Relaxed structures from a DFT study of Co substituting for Al at the Σ5 (310)[001] symmetric tilt grain boundary in θ-CuAl2

They can include metastable forms and reference structures, such as a clean host or a free molecule. Learned potentials proposed many of the starting structures, and made any amorphous part.

A periodic cell (Al63CoCu32, net moment 1.5 μB), relaxed in r2SCAN:
96
Lattice="12.0028 0 0 0 12.0028 0 0 0 9.5995" pbc="T T T"
Al 2.112 1.088 0.007
Al 8.127 1.071 0.005
Al 5.147 2.151 0.008
Al 11.176 2.21 0.005
Co 0.923 3.938 0.013
Al 7.043 4.068 0.004
Al 4.014 5.138 0.007
Al 10.06 5.147 0.004
Al 2.101 7.054 0.007
Al 8.123 7.064 0.003
Al 5.118 8.152 0.005
Al 11.121 8.181 0.006
Al 1.033 10.082 0.005
Al 7.029 10.066 0.003
Al 4.031 11.162 0.004
Al 10.036 11.162 0.007
Cu 0.074 0.118 1.205
Cu 6.083 0.107 1.205
Cu 3.105 3.094 1.197
Cu 9.085 3.111 1.204
Cu 0.057 6.144 1.197
Cu 6.074 6.11 1.205
Cu 3.075 9.112 1.205
Cu 9.072 9.115 1.206
Al 2.058 5.093 2.288
Al 4.04 1.068 2.402
Al 10.033 1.066 2.394
Al 1.056 2.193 2.355
Al 7.047 2.16 2.405
Al 5.126 4.066 2.406
Al 11.165 4.091 2.351
Al 8.124 5.16 2.401
Al 3.994 7.03 2.402
Al 10.034 7.075 2.406
Al 1.03 8.161 2.408
Al 7.029 8.157 2.409
Al 5.124 10.069 2.406
Al 11.126 10.083 2.408
Al 2.122 11.161 2.403
Al 8.125 11.16 2.403
Cu 0.088 0.146 3.602
Cu 6.084 0.117 3.605
Cu 3.089 3.117 3.603
Cu 9.114 3.128 3.6
Cu 0.083 6.12 3.604
Cu 6.071 6.113 3.604
Cu 3.079 9.107 3.604
Cu 9.085 9.118 3.606
Al 2.136 1.081 4.805
Al 8.136 1.081 4.802
Al 5.135 2.165 4.804
Al 11.157 2.191 4.802
Al 1.078 4.112 4.808
Al 7.049 4.071 4.803
Al 4.027 5.159 4.805
Al 10.047 5.174 4.804
Al 2.124 7.063 4.807
Al 8.112 7.078 4.809
Al 5.124 8.157 4.807
Al 11.133 8.165 4.806
Al 1.035 10.085 4.804
Al 7.036 10.071 4.803
Al 4.04 11.151 4.804
Al 10.046 11.172 4.804
Cu 0.091 0.145 6.008
Cu 6.085 0.115 6.002
Cu 3.087 3.117 6.009
Cu 9.112 3.128 6.006
Cu 0.084 6.121 6.01
Cu 6.071 6.112 6.006
Cu 3.077 9.108 6.007
Cu 9.083 9.12 6.005
Al 4.04 1.063 7.204
Al 10.034 1.069 7.213
Al 7.048 2.159 7.199
Al 5.126 4.066 7.204
Al 8.121 5.159 7.208
Al 3.996 7.033 7.208
Al 10.033 7.073 7.207
Al 1.032 8.159 7.206
Al 7.031 8.154 7.204
Al 5.125 10.066 7.203
Al 11.13 10.081 7.203
Al 2.122 11.16 7.207
Al 8.126 11.162 7.205
Al 1.054 2.196 7.26
Al 11.162 4.09 7.255
Al 2.061 5.093 7.325
Cu 0.073 0.118 8.403
Cu 6.081 0.108 8.402
Cu 3.11 3.09 8.414
Cu 9.084 3.112 8.402
Cu 0.059 6.138 8.417
Cu 6.07 6.11 8.407
Cu 3.076 9.111 8.406
Cu 9.075 9.116 8.404

A periodic cell (Al111CoCu56), relaxed in r2SCAN with the first 28 atoms held:
168
Lattice="9.5995 0 0 -2.3999 9.4891 0 0 0 26.7024" pbc="T T T"
Cu 1.197 1.057 0
Cu 3.603 1.057 0
Cu 5.996 1.057 0
Cu 8.403 1.057 0
Al 0 3.394 0
Al 4.8 3.394 0
Al 2.4 5.23 0
Al 7.2 5.23 0
Al 0 6.384 0
Al 4.8 6.384 0
Al 2.4 8.301 0
Al 7.2 8.301 0
Al 0 8.804 1.514
Al 4.8 8.804 1.514
Al 2.4 2.554 1.641
Al 7.2 2.554 1.641
Cu -1.173 4.744 1.987
Cu 1.174 4.744 1.987
Cu 3.627 4.744 1.987
Cu 5.973 4.744 1.987
Cu -1.173 4.744 24.716
Cu 1.174 4.744 24.716
Cu 3.627 4.744 24.716
Cu 5.973 4.744 24.716
Al 2.4 2.554 25.062
Al 7.2 2.554 25.062
Al 0 8.804 25.188
Al 4.8 8.804 25.188
Al -0.001 0.729 2.245
Al 4.801 0.726 2.243
Al 2.397 6.948 2.274
Al 7.199 6.95 2.273
Al -0.006 3.114 3.521
Al 4.795 3.113 3.517
Al -0.004 6.301 3.622
Al 4.798 6.304 3.614
Cu -1.2 8.563 3.793
Cu 1.191 8.563 3.791
Cu 3.601 8.562 3.788
Cu 5.992 8.564 3.79
Al 2.396 1.308 4.079
Al 7.199 1.31 4.08
Al 2.397 4.496 4.216
Al 7.197 4.496 4.215
Al 2.381 6.936 5.379
Al 7.189 6.935 5.38
Al -0.004 0.597 5.466
Al 4.79 0.594 5.463
Cu 1.192 2.834 5.739
Cu 3.589 2.829 5.734
Cu 5.992 2.832 5.734
Cu 8.388 2.833 5.741
Al -0.015 5.078 6.012
Al 4.784 5.076 6.001
Al 4.785 8.294 6.046
Al -0.013 8.286 6.058
Al 2.383 1.193 7.301
Al 7.181 1.201 7.299
Al 2.384 4.405 7.358
Al 7.18 4.407 7.361
Cu 1.174 6.65 7.627
Cu -1.222 6.655 7.63
Cu 3.574 6.658 7.599
Cu 5.977 6.661 7.602
Al 2.365 8.891 7.888
Al 7.186 8.895 7.89
Al -0.015 2.543 7.974
Al 4.778 2.547 7.972
Al 4.77 4.996 9.12
Al -0.029 4.982 9.158
Al 4.768 8.215 9.204
Al -0.024 8.158 9.316
Cu 1.187 0.915 9.571
Cu 3.571 0.919 9.566
Cu 5.971 0.933 9.557
Cu 8.365 0.93 9.562
Al 2.386 3.188 9.754
Al 7.162 3.193 9.752
Al 7.182 6.345 9.837
Al 2.362 6.352 9.833
Al -0.027 2.519 11.033
Al 4.772 2.541 11.116
Al 7.17 8.748 11.102
Al 2.374 8.757 11.101
Cu 3.56 4.741 11.335
Cu 5.979 4.735 11.336
Cu 1.193 4.72 11.404
Cu 8.349 4.712 11.413
Al 4.789 6.989 11.572
Al -0.035 6.895 11.728
Al 7.159 0.71 11.843
Al 2.391 0.717 11.858
Al 4.774 1.102 13.355
Al -0.02 1.152 13.355
Al 2.994 3.335 13.357
Al 6.557 3.338 13.354
Al -0.02 3.892 13.354
Co 4.764 5.441 13.355
Al 2.372 6.075 13.352
Al 7.156 6.084 13.352
Cu -1.234 8.416 13.354
Cu 1.176 8.393 13.351
Cu 3.58 8.391 13.353
Cu 5.969 8.437 13.353
Al 2.39 0.712 14.849
Al 7.156 0.71 14.864
Al -0.034 6.893 14.976
Al 4.782 6.99 15.136
Cu 1.194 4.719 15.3
Cu 8.348 4.713 15.293
Cu 3.56 4.741 15.376
Cu 5.979 4.738 15.372
Al 4.772 2.542 15.594
Al 7.165 8.75 15.605
Al 2.373 8.757 15.604
Al -0.026 2.522 15.674
Al 7.181 6.343 16.873
Al 2.363 6.35 16.873
Al 2.381 3.187 16.954
Al 7.159 3.192 16.955
Cu 1.186 0.914 17.131
Cu 3.569 0.919 17.14
Cu 5.97 0.932 17.147
Cu 8.363 0.931 17.144
Al -0.024 8.158 17.387
Al -0.029 4.983 17.547
Al 4.772 8.217 17.504
Al 4.77 4.994 17.589
Al -0.015 2.546 18.729
Al 4.78 2.546 18.733
Al 2.361 8.891 18.817
Al 7.184 8.894 18.816
Cu 1.174 6.65 19.078
Cu -1.222 6.656 19.076
Cu 3.574 6.659 19.108
Cu 5.977 6.659 19.106
Al 2.384 4.404 19.345
Al 7.183 4.407 19.346
Al 2.382 1.192 19.403
Al 7.179 1.2 19.406
Al -0.013 8.288 20.646
Al -0.019 5.077 20.692
Al 4.781 5.074 20.703
Al 4.787 8.293 20.66
Cu 1.192 2.834 20.964
Cu 3.588 2.828 20.969
Cu 5.992 2.832 20.971
Cu 8.388 2.831 20.963
Al -0.003 0.596 21.239
Al 4.793 0.595 21.241
Al 2.379 6.936 21.326
Al 7.189 6.935 21.325
Al 2.398 4.496 22.487
Al 7.197 4.497 22.487
Al 2.393 1.306 22.624
Al 7.195 1.308 22.624
Cu -1.198 8.562 22.91
Cu 1.192 8.563 22.915
Cu 3.602 8.561 22.914
Cu 5.993 8.563 22.916
Al 0 6.302 23.08
Al 4.8 6.304 23.088
Al -0.006 3.117 23.18
Al 4.797 3.117 23.184
Al 2.398 6.947 24.43
Al 7.201 6.949 24.43
Al 0.001 0.729 24.457
Al 4.802 0.726 24.458

A periodic cell (Al111CoCu56, net moment 0.7 μB), relaxed in r2SCAN with the first 28 atoms held:
168
Lattice="9.5995 0 0 -2.3999 9.4891 0 0 0 26.7024" pbc="T T T"
Cu 1.197 1.057 0
Cu 3.603 1.057 0
Cu 5.996 1.057 0
Cu 8.403 1.057 0
Al 0 3.394 0
Al 4.8 3.394 0
Al 2.4 5.23 0
Al 7.2 5.23 0
Al 0 6.384 0
Al 4.8 6.384 0
Al 2.4 8.301 0
Al 7.2 8.301 0
Al 0 8.804 1.514
Al 4.8 8.804 1.514
Al 2.4 2.554 1.641
Al 7.2 2.554 1.641
Cu -1.173 4.744 1.987
Cu 1.174 4.744 1.987
Cu 3.627 4.744 1.987
Cu 5.973 4.744 1.987
Cu -1.173 4.744 24.716
Cu 1.174 4.744 24.716
Cu 3.627 4.744 24.716
Cu 5.973 4.744 24.716
Al 2.4 2.554 25.062
Al 7.2 2.554 25.062
Al 0 8.804 25.188
Al 4.8 8.804 25.188
Al 0.001 0.729 2.247
Al 4.798 0.726 2.248
Al 2.397 6.95 2.275
Al 7.198 6.947 2.28
Al -0.004 3.116 3.523
Al 4.791 3.116 3.522
Al -0.004 6.301 3.623
Al 4.795 6.3 3.624
Cu -1.199 8.563 3.794
Cu 1.191 8.561 3.799
Cu 3.6 8.558 3.794
Cu 5.991 8.562 3.792
Al 2.396 1.309 4.083
Al 7.196 1.306 4.081
Al 2.395 4.498 4.224
Al 7.198 4.5 4.218
Al 2.382 6.931 5.399
Al 7.188 6.935 5.387
Al -0.01 0.593 5.468
Al 4.794 0.595 5.468
Cu 1.191 2.83 5.744
Cu 3.586 2.83 5.75
Cu 5.988 2.835 5.732
Cu 8.387 2.83 5.74
Al -0.016 5.079 6.013
Al 4.773 5.079 6.014
Al -0.015 8.28 6.064
Al 4.785 8.277 6.058
Al 2.39 1.191 7.312
Al 7.19 1.191 7.287
Al 2.375 4.399 7.377
Al 7.174 4.409 7.35
Cu 1.177 6.649 7.648
Cu 5.97 6.649 7.622
Cu -1.225 6.65 7.631
Cu 3.571 6.649 7.654
Al 2.377 8.889 7.89
Al 7.182 8.885 7.893
Al -0.013 2.539 7.979
Al 4.791 2.548 7.981
Al -0.025 4.979 9.145
Al 4.766 4.983 9.17
Al -0.027 8.17 9.29
Al 4.776 8.181 9.287
Cu 5.997 0.918 9.526
Cu 1.192 0.918 9.57
Cu 3.584 0.912 9.576
Cu 8.386 0.914 9.563
Al 7.159 3.169 9.724
Al 2.416 3.151 9.778
Al 7.16 6.349 9.845
Al 2.388 6.405 9.909
Al -0.03 2.515 11.114
Al 7.225 8.737 11.103
Al 4.835 2.369 11.213
Al 2.421 8.872 11.2
Cu 8.335 4.702 11.347
Cu 1.211 4.718 11.358
Cu 3.568 4.671 11.421
Cu 5.987 4.709 11.379
Al 0.027 6.925 11.729
Al 4.806 6.883 11.695
Al 7.243 0.603 11.831
Al 2.43 0.71 11.874
Al 7.27 3.002 13.349
Al 0.051 1.123 13.354
Co 5.457 1.297 13.352
Al 2.276 3.132 13.354
Al 4.816 3.896 13.353
Al -0.045 4.417 13.354
Al 7.159 6.016 13.353
Al 2.414 6.079 13.353
Cu 3.635 8.324 13.353
Cu 6.049 8.342 13.353
Cu -1.163 8.407 13.353
Cu 1.242 8.491 13.353
Al 2.427 0.706 14.834
Al 7.241 0.6 14.875
Al 0.024 6.925 14.976
Al 4.801 6.883 15.01
Cu 3.565 4.673 15.283
Cu 5.983 4.711 15.327
Cu 1.208 4.72 15.35
Cu 8.332 4.704 15.358
Al 4.832 2.369 15.493
Al 2.416 8.872 15.505
Al -0.034 2.516 15.592
Al 7.222 8.739 15.604
Al 2.384 6.404 16.8
Al 2.411 3.149 16.929
Al 7.156 6.35 16.861
Al 7.15 3.17 16.983
Cu 1.188 0.918 17.134
Cu 3.58 0.911 17.129
Cu 8.38 0.915 17.142
Cu 5.993 0.917 17.177
Al -0.026 8.171 17.414
Al 4.775 8.182 17.419
Al 4.762 4.985 17.535
Al -0.028 4.982 17.562
Al -0.017 2.54 18.723
Al 4.788 2.549 18.72
Al 2.373 8.887 18.815
Al 7.174 8.885 18.812
Cu 1.174 6.649 19.058
Cu 3.569 6.65 19.052
Cu 5.967 6.649 19.084
Cu -1.228 6.653 19.075
Al 2.376 4.4 19.326
Al 2.386 1.192 19.392
Al 7.187 1.189 19.417
Al 7.173 4.41 19.354
Al -0.013 8.282 20.64
Al 4.784 8.276 20.646
Al -0.02 5.08 20.691
Al 4.768 5.079 20.691
Cu 1.189 2.831 20.959
Cu 3.585 2.828 20.951
Cu 5.986 2.836 20.971
Cu 8.385 2.83 20.963
Al -0.01 0.595 21.235
Al 4.795 0.594 21.236
Al 2.381 6.931 21.306
Al 7.185 6.935 21.318
Al 2.394 4.496 22.48
Al 7.198 4.499 22.485
Al 2.393 1.309 22.619
Al 7.193 1.306 22.622
Cu -1.198 8.563 22.908
Cu 1.192 8.561 22.907
Cu 3.601 8.557 22.909
Cu 5.992 8.563 22.913
Al -0.001 6.301 23.079
Al 4.799 6.301 23.078
Al -0.006 3.118 23.179
Al 4.79 3.118 23.179
Al 2.396 6.949 24.429
Al 7.198 6.947 24.424
Al 0.001 0.729 24.455
Al 4.8 0.725 24.453

A periodic cell (Al111CoCu56), relaxed in r2SCAN with the first 28 atoms held:
168
Lattice="9.5995 0 0 -2.3999 9.4891 0 0 0 26.7024" pbc="T T T"
Cu 1.197 1.057 0
Cu 3.603 1.057 0
Cu 5.996 1.057 0
Cu 8.403 1.057 0
Al 0 3.394 0
Al 4.8 3.394 0
Al 2.4 5.23 0
Al 7.2 5.23 0
Al 0 6.384 0
Al 4.8 6.384 0
Al 2.4 8.301 0
Al 7.2 8.301 0
Al 0 8.804 1.514
Al 4.8 8.804 1.514
Al 2.4 2.554 1.641
Al 7.2 2.554 1.641
Cu -1.173 4.744 1.987
Cu 1.174 4.744 1.987
Cu 3.627 4.744 1.987
Cu 5.973 4.744 1.987
Cu -1.173 4.744 24.716
Cu 1.174 4.744 24.716
Cu 3.627 4.744 24.716
Cu 5.973 4.744 24.716
Al 2.4 2.554 25.062
Al 7.2 2.554 25.062
Al 0 8.804 25.188
Al 4.8 8.804 25.188
Al 0 0.73 2.249
Al 4.8 0.732 2.245
Al 2.397 6.953 2.276
Al 7.197 6.954 2.276
Al -0.014 3.116 3.527
Al 4.799 3.118 3.527
Al -0.006 6.307 3.618
Al 4.798 6.307 3.618
Cu -1.202 8.563 3.799
Cu 1.19 8.571 3.792
Cu 3.6 8.571 3.795
Cu 5.988 8.567 3.801
Al 2.389 1.313 4.08
Al 7.198 1.316 4.09
Al 2.394 4.503 4.215
Al 7.197 4.503 4.224
Al 2.383 6.948 5.373
Al 7.182 6.936 5.402
Al -0.01 0.596 5.479
Al 4.788 0.603 5.47
Cu 1.183 2.837 5.731
Cu 3.589 2.837 5.732
Cu 5.992 2.841 5.757
Cu 8.381 2.837 5.762
Al -0.038 5.086 6.012
Al 4.797 5.086 6.008
Al -0.023 8.296 6.061
Al 4.788 8.305 6.068
Al 2.381 1.21 7.301
Al 7.177 1.203 7.327
Al 2.377 4.453 7.277
Al 7.176 4.388 7.427
Cu 1.166 6.674 7.602
Cu 3.582 6.671 7.595
Cu 5.974 6.645 7.651
Cu -1.232 6.652 7.659
Al 2.383 8.898 7.9
Al 7.165 8.883 7.906
Al -0.016 2.537 7.979
Al 4.774 2.55 7.98
Al -0.051 4.994 9.158
Al 4.786 5.006 9.163
Al -0.027 8.145 9.297
Al 4.765 8.174 9.285
Cu 1.18 0.896 9.573
Cu 3.566 0.91 9.568
Cu 5.98 0.938 9.589
Cu 8.363 0.92 9.592
Al 2.374 3.252 9.61
Al 7.167 3.202 9.836
Al 2.376 6.385 9.785
Al 7.161 6.265 9.915
Al 0.005 2.566 10.992
Al 4.73 2.573 11
Al 2.467 8.701 11.091
Al 7.087 8.668 11.086
Cu 1.197 4.806 11.299
Cu 3.543 4.816 11.305
Cu 5.956 4.68 11.558
Cu 8.369 4.665 11.559
Al 2.38 0.199 11.723
Al -0.042 6.857 11.742
Al 4.775 6.919 11.76
Al 7.178 0.777 11.905
Co 2.356 2.511 11.881
Al 0.227 1.112 13.282
Al 4.535 1.108 13.292
Al 7.155 3.192 13.341
Al 0.545 3.762 13.333
Al 4.181 3.76 13.332
Al 2.384 6.023 13.389
Al 7.135 6.111 13.356
Cu -1.246 8.299 13.394
Cu 1.206 8.285 13.395
Cu 3.577 8.47 13.366
Cu 5.968 8.486 13.358
Al 7.177 0.77 14.823
Al 2.37 0.449 14.965
Al -0.046 6.87 15.039
Al 4.792 6.917 14.975
Cu 8.374 4.65 15.154
Cu 5.962 4.671 15.154
Cu 1.187 4.759 15.405
Cu 3.557 4.78 15.396
Al -0.014 2.478 15.628
Al 4.764 2.491 15.627
Al 7.11 8.726 15.615
Al 2.431 8.752 15.612
Al 7.164 6.278 16.796
Al 7.17 3.179 16.861
Al 2.375 6.372 16.893
Al 2.373 3.178 16.968
Cu 5.981 0.925 17.136
Cu 8.364 0.917 17.137
Cu 1.172 0.901 17.157
Cu 3.569 0.911 17.155
Al -0.026 8.168 17.433
Al 4.774 8.168 17.418
Al -0.05 4.979 17.541
Al 4.788 4.98 17.539
Al -0.013 2.545 18.721
Al 4.778 2.55 18.721
Al 2.377 8.883 18.813
Al 7.167 8.876 18.82
Cu -1.227 6.641 19.054
Cu 1.173 6.649 19.095
Cu 5.973 6.638 19.053
Cu 3.578 6.652 19.096
Al 7.18 4.386 19.286
Al 2.381 1.193 19.41
Al 7.179 1.192 19.393
Al 2.383 4.403 19.354
Al -0.018 8.278 20.646
Al 4.791 8.284 20.64
Al -0.03 5.074 20.689
Al 4.79 5.076 20.69
Cu 8.384 2.829 20.949
Cu 1.188 2.83 20.965
Cu 3.59 2.828 20.963
Cu 5.994 2.835 20.952
Al -0.006 0.589 21.23
Al 4.792 0.595 21.234
Al 2.384 6.94 21.324
Al 7.182 6.929 21.303
Al 2.397 4.495 22.482
Al 7.198 4.498 22.48
Al 2.39 1.306 22.622
Al 7.195 1.31 22.616
Cu -1.199 8.557 22.908
Cu 1.193 8.564 22.915
Cu 3.602 8.562 22.906
Cu 5.992 8.562 22.908
Al -0.001 6.301 23.081
Al 4.802 6.301 23.079
Al -0.008 3.12 23.176
Al 4.799 3.118 23.176
Al 2.401 6.948 24.427
Al 7.197 6.949 24.428
Al 0.002 0.729 24.453
Al 4.802 0.729 24.456

A periodic cell (Al111CoCu56, net moment 1.3 μB), relaxed in r2SCAN with the first 28 atoms held:
168
Lattice="9.5995 0 0 -2.3999 9.4891 0 0 0 26.7024" pbc="T T T"
Cu 1.197 1.057 0
Cu 3.603 1.057 0
Cu 5.996 1.057 0
Cu 8.403 1.057 0
Al 0 3.394 0
Al 4.8 3.394 0
Al 2.4 5.23 0
Al 7.2 5.23 0
Al 0 6.384 0
Al 4.8 6.384 0
Al 2.4 8.301 0
Al 7.2 8.301 0
Al 0 8.804 1.514
Al 4.8 8.804 1.514
Al 2.4 2.554 1.641
Al 7.2 2.554 1.641
Cu -1.173 4.744 1.987
Cu 1.174 4.744 1.987
Cu 3.627 4.744 1.987
Cu 5.973 4.744 1.987
Cu -1.173 4.744 24.716
Cu 1.174 4.744 24.716
Cu 3.627 4.744 24.716
Cu 5.973 4.744 24.716
Al 2.4 2.554 25.062
Al 7.2 2.554 25.062
Al 0 8.804 25.188
Al 4.8 8.804 25.188
Al 0 0.729 2.245
Al 4.798 0.733 2.25
Al 2.393 6.949 2.275
Al 7.196 6.946 2.277
Al -0.011 3.113 3.52
Al 4.787 3.12 3.529
Al -0.007 6.301 3.624
Al 4.792 6.304 3.615
Cu -1.205 8.561 3.791
Cu 1.185 8.565 3.794
Cu 3.593 8.562 3.791
Cu 5.984 8.564 3.786
Al 2.387 1.308 4.082
Al 7.182 1.311 4.079
Al 2.39 4.491 4.218
Al 7.193 4.496 4.218
Al 2.373 6.93 5.38
Al 7.187 6.934 5.377
Al -0.02 0.598 5.455
Al 4.781 0.592 5.472
Cu 1.179 2.829 5.741
Cu 8.375 2.83 5.738
Cu 3.578 2.828 5.755
Cu 5.977 2.835 5.753
Al -0.03 5.075 6.013
Al 4.772 5.075 6.003
Al 4.78 8.283 6.05
Al -0.023 8.271 6.06
Al 2.381 1.185 7.309
Al 7.168 1.192 7.302
Al 2.375 4.4 7.361
Al 7.163 4.405 7.368
Cu -1.234 6.642 7.647
Cu 1.17 6.638 7.635
Cu 3.568 6.642 7.599
Cu 5.973 6.651 7.597
Al 2.369 8.88 7.889
Al 7.175 8.889 7.854
Al -0.021 2.528 7.971
Al 4.774 2.579 8.015
Al -0.013 4.959 9.155
Al 4.789 5.048 9.208
Al 4.756 8.183 9.228
Al -0.031 8.151 9.289
Cu 8.373 0.909 9.545
Cu 1.183 0.869 9.569
Cu 3.575 0.899 9.577
Cu 5.971 0.92 9.559
Al 7.176 3.153 9.748
Al 2.406 3.156 9.755
Al 2.395 6.323 9.855
Al 7.178 6.288 9.872
Al -0.008 2.46 11.036
Al 2.385 8.689 11.092
Al 7.189 8.665 11.118
Al 4.785 2.501 11.15
Co 5.182 7.046 11.283
Cu 6.026 4.633 11.431
Cu 8.394 4.645 11.39
Cu 1.22 4.666 11.389
Cu 3.586 4.72 11.385
Al 0.014 6.879 11.68
Al 7.197 0.361 11.769
Al 2.407 0.681 11.863
Al 4.764 5.661 13.248
Al 4.894 1.021 13.328
Al -0.076 1.082 13.339
Al 2.776 3.193 13.336
Al 0.003 3.848 13.346
Al 2.146 6.013 13.346
Al 7.394 6.047 13.284
Cu 3.628 8.163 13.331
Cu 1.215 8.375 13.348
Al 6.85 3.167 13.387
Cu 6.007 8.258 13.412
Cu -1.185 8.408 13.355
Al 2.422 0.698 14.821
Al 7.194 0.607 14.857
Al -0.017 6.903 15.024
Cu 5.981 4.772 15.248
Cu 1.195 4.691 15.304
Cu 8.356 4.702 15.28
Cu 3.575 4.758 15.26
Al 4.798 7.085 15.388
Al 4.78 2.542 15.518
Al 2.383 8.741 15.596
Al 7.222 8.746 15.613
Al -0.025 2.495 15.651
Al 2.404 3.189 16.929
Al 7.152 3.201 16.919
Al 2.368 6.331 16.865
Al 7.197 6.323 16.868
Cu 1.203 0.921 17.13
Cu 3.584 0.931 17.114
Cu 8.383 0.94 17.146
Cu 5.978 0.954 17.117
Al -0.01 8.176 17.419
Al -0.023 4.969 17.542
Al 4.779 4.992 17.539
Al 4.78 8.307 17.674
Al -0.002 2.553 18.73
Al 4.788 2.561 18.709
Al 2.349 8.905 18.821
Al 7.22 8.897 18.832
Cu -1.212 6.649 19.075
Cu 1.181 6.647 19.074
Cu 3.577 6.644 19.106
Cu 5.99 6.641 19.107
Al 2.39 4.4 19.334
Al 7.19 4.397 19.327
Al 2.397 1.202 19.392
Al 7.184 1.213 19.401
Al -0.007 8.292 20.643
Al -0.013 5.076 20.693
Al 4.786 5.073 20.704
Al 4.793 8.292 20.659
Cu 1.199 2.835 20.965
Cu 3.594 2.832 20.956
Cu 5.996 2.836 20.958
Cu 8.395 2.833 20.961
Al 0.001 0.599 21.242
Al 4.796 0.596 21.236
Al 2.384 6.937 21.326
Al 7.199 6.937 21.326
Al 2.4 4.497 22.485
Al 7.202 4.497 22.485
Al 2.399 1.31 22.621
Al 7.197 1.311 22.62
Cu -1.194 8.565 22.91
Cu 1.196 8.567 22.913
Cu 3.604 8.565 22.912
Cu 5.995 8.564 22.916
Al 0.003 6.303 23.08
Al 4.8 6.305 23.088
Al -0.002 3.117 23.181
Al 4.8 3.122 23.176
Al 2.398 6.949 24.429
Al 7.202 6.949 24.429
Al 0.002 0.728 24.457
Al 4.802 0.73 24.456

A periodic cell (Al111CoCu56, net moment 1.3 μB), relaxed in r2SCAN with the first 28 atoms held:
168
Lattice="9.5995 0 0 -2.3999 9.4891 0 0 0 26.7024" pbc="T T T"
Cu 1.197 1.057 0
Cu 3.603 1.057 0
Cu 5.996 1.057 0
Cu 8.403 1.057 0
Al 0 3.394 0
Al 4.8 3.394 0
Al 2.4 5.23 0
Al 7.2 5.23 0
Al 0 6.384 0
Al 4.8 6.384 0
Al 2.4 8.301 0
Al 7.2 8.301 0
Al 0 8.804 1.514
Al 4.8 8.804 1.514
Al 2.4 2.554 1.641
Al 7.2 2.554 1.641
Cu -1.173 4.744 1.987
Cu 1.174 4.744 1.987
Cu 3.627 4.744 1.987
Cu 5.973 4.744 1.987
Cu -1.173 4.744 24.716
Cu 1.174 4.744 24.716
Cu 3.627 4.744 24.716
Cu 5.973 4.744 24.716
Al 2.4 2.554 25.062
Al 7.2 2.554 25.062
Al 0 8.804 25.188
Al 4.8 8.804 25.188
Al 0.001 0.733 2.247
Al 4.8 0.733 2.249
Al 2.399 6.948 2.275
Al 7.195 6.95 2.277
Al -0.007 3.115 3.53
Al 4.793 3.119 3.538
Al -0.003 6.305 3.613
Al 4.796 6.299 3.625
Cu -1.2 8.565 3.793
Cu 1.191 8.565 3.791
Cu 3.6 8.56 3.792
Cu 5.99 8.564 3.796
Al 2.396 1.314 4.086
Al 7.194 1.313 4.087
Al 2.396 4.491 4.224
Al 7.195 4.495 4.226
Al 2.386 6.929 5.384
Al 7.186 6.936 5.387
Al -0.009 0.6 5.465
Al 4.79 0.594 5.466
Cu 1.193 2.836 5.749
Cu 3.589 2.831 5.766
Cu 5.986 2.834 5.764
Cu 8.382 2.833 5.752
Al -0.019 5.073 6.009
Al 4.782 5.071 6.019
Al -0.011 8.28 6.058
Al 4.783 8.277 6.06
Al 2.385 1.193 7.306
Al 7.176 1.191 7.306
Al 2.381 4.363 7.434
Al 7.176 4.367 7.438
Cu -1.226 6.644 7.619
Cu 1.178 6.633 7.618
Cu 3.579 6.63 7.626
Cu 5.974 6.638 7.628
Al 2.378 8.87 7.873
Al 7.176 8.885 7.88
Al 4.781 2.534 8.03
Al -0.019 2.555 7.977
Al -0.029 4.981 9.136
Al 4.774 4.98 9.192
Al -0.026 8.172 9.266
Al 4.772 8.184 9.263
Cu 1.18 0.931 9.54
Cu 3.581 0.883 9.548
Cu 5.968 0.888 9.55
Cu 8.37 0.938 9.541
Al 2.372 6.392 9.838
Al 7.175 6.389 9.838
Al 2.535 3.128 9.882
Al 7.014 3.132 9.88
Al -0.028 2.571 11.03
Al 2.374 8.797 11.117
Al 7.171 8.785 11.093
Co 4.772 2.506 11.217
Cu 1.196 4.765 11.349
Cu 8.346 4.762 11.348
Cu 3.551 4.824 11.396
Cu 5.992 4.823 11.397
Al -0.024 6.947 11.722
Al 4.771 6.976 11.727
Al 2.399 0.687 11.787
Al 7.149 0.686 11.789
Al 2.362 3.106 13.125
Al 7.178 3.108 13.123
Al -0.023 1.224 13.319
Al 4.771 1.227 13.269
Al 4.769 4.088 13.301
Al -0.031 4.272 13.345
Cu -1.233 8.461 13.333
Cu 1.176 8.452 13.346
Cu 5.974 8.471 13.345
Al 2.381 6.112 13.357
Al 7.158 6.112 13.354
Cu 3.571 8.458 13.36
Al 2.381 0.741 14.83
Al 7.163 0.753 14.833
Al -0.028 6.948 14.96
Al 4.771 6.939 14.975
Cu 3.547 4.733 15.283
Cu 5.99 4.738 15.282
Cu 1.195 4.759 15.336
Cu 8.343 4.765 15.335
Al 4.772 2.524 15.612
Al -0.031 2.553 15.608
Al 2.37 8.79 15.579
Al 7.168 8.795 15.575
Al 2.384 6.381 16.841
Al 7.159 6.386 16.84
Al 2.374 3.199 16.952
Al 7.164 3.204 16.953
Cu 1.177 0.94 17.121
Cu 3.566 0.932 17.132
Cu 5.977 0.935 17.133
Cu 8.365 0.944 17.125
Al -0.027 8.19 17.41
Al 4.773 8.191 17.407
Al 4.772 4.998 17.529
Al -0.033 5.008 17.559
Al -0.018 2.564 18.719
Al 4.784 2.566 18.716
Al 2.374 8.902 18.804
Al 7.168 8.908 18.802
Cu -1.224 6.676 19.071
Cu 1.174 6.667 19.069
Cu 3.578 6.662 19.066
Cu 5.973 6.662 19.065
Al 2.385 4.417 19.338
Al 7.183 4.421 19.34
Al 2.38 1.21 19.389
Al 7.182 1.21 19.391
Al -0.012 8.299 20.642
Al 4.787 8.295 20.636
Al -0.019 5.088 20.686
Al 4.782 5.089 20.689
Cu 1.193 2.84 20.959
Cu 3.59 2.836 20.954
Cu 5.992 2.842 20.958
Cu 8.389 2.839 20.957
Al -0.006 0.601 21.228
Al 4.797 0.6 21.229
Al 2.384 6.941 21.31
Al 7.184 6.941 21.309
Al 2.398 4.503 22.48
Al 7.199 4.506 22.48
Al 2.395 1.313 22.616
Al 7.194 1.314 22.618
Cu -1.198 8.566 22.905
Cu 1.193 8.568 22.908
Cu 3.603 8.566 22.904
Cu 5.993 8.568 22.907
Al 0.001 6.304 23.077
Al 4.8 6.306 23.079
Al -0.004 3.123 23.174
Al 4.796 3.123 23.173
Al 2.399 6.951 24.426
Al 7.199 6.95 24.424
Al 0.003 0.731 24.454
Al 4.801 0.731 24.453
